Relaxed crystal structures

Ni5O6 (C2/m), relaxed in r2SCAN+U:
{"group": "C2/m", "cell": {"a": 5.126, "b": 8.653, "c": 5.108, "beta": 111.01}, "sites": [["Ni", "2a", 0, 0, 0], ["Ni", "4g", 0, 0.3393, 0], ["Ni", "4h", 0, 0.1694, 0.5], ["O", "4i", 0.2571, 0, 0.7788], ["O", "8j", 0.2215, 0.1848, 0.2335]]}

CuNi9O10 (P-1), relaxed in r2SCAN:
{"group": "P-1", "cell": {"a": 5.091, "b": 5.897, "c": 6.559, "alpha": 102.52, "beta": 97.57, "gamma": 105.85}, "sites": [["Cu", "1a", 0, 0, 0], ["Ni", "1c", 0, 0.5, 0], ["Ni", "2i", 0.2002, 0.9003, 0.4006], ["Ni", "2i", 0.2017, 0.4018, 0.3993], ["Ni", "2i", 0.3969, 0.2953, 0.8012], ["Ni", "2i", 0.4003, 0.7961, 0.7999], ["O", "2i", 0.0977, 0.4476, 0.6991], ["O", "2i", 0.1002, 0.9488, 0.7001], ["O", "2i", 0.2934, 0.8562, 0.0978], ["O", "2i", 0.3165, 0.3724, 0.1075], ["O", "2i", 0.4988, 0.2474, 0.4985]]}

LiNi9O10 (P-1), relaxed in r2SCAN:
{"group": "P-1", "cell": {"a": 5.073, "b": 5.845, "c": 6.556, "alpha": 102.79, "beta": 97.53, "gamma": 106.83}, "sites": [["Li", "1a", 0, 0, 0], ["Ni", "1c", 0, 0.5, 0], ["Ni", "2i", 0.1986, 0.3963, 0.3957], ["Ni", "2i", 0.1998, 0.9014, 0.3972], ["Ni", "2i", 0.3963, 0.2979, 0.801], ["Ni", "2i", 0.4025, 0.803, 0.804], ["O", "2i", 0.1039, 0.4479, 0.6998], ["O", "2i", 0.1073, 0.9535, 0.6951], ["O", "2i", 0.3105, 0.8433, 0.1031], ["O", "2i", 0.3097, 0.3646, 0.1065], ["O", "2i", 0.4987, 0.7491, 0.5033]]}

ZnNi4O5 (C2/m), relaxed in r2SCAN:
{"group": "C2/m", "cell": {"a": 9.813, "b": 2.964, "c": 7.235, "beta": 119.44}, "sites": [["Zn", "2a", 0, 0, 0], ["Ni", "4i", 0.2003, 0, 0.7985], ["Ni", "4i", 0.4004, 0, 0.5994], ["O", "2c", 0, 0, 0.5], ["O", "4i", 0.2012, 0, 0.3026], ["O", "4i", 0.3988, 0, 0.103]]}

NiO (Fm-3m), relaxed in r2SCAN:
{"group": "Fm-3m", "cell": {"a": 4.163}, "sites": [["Ni", "4a", 0, 0, 0], ["O", "4b", 0.5, 0.5, 0.5]]}
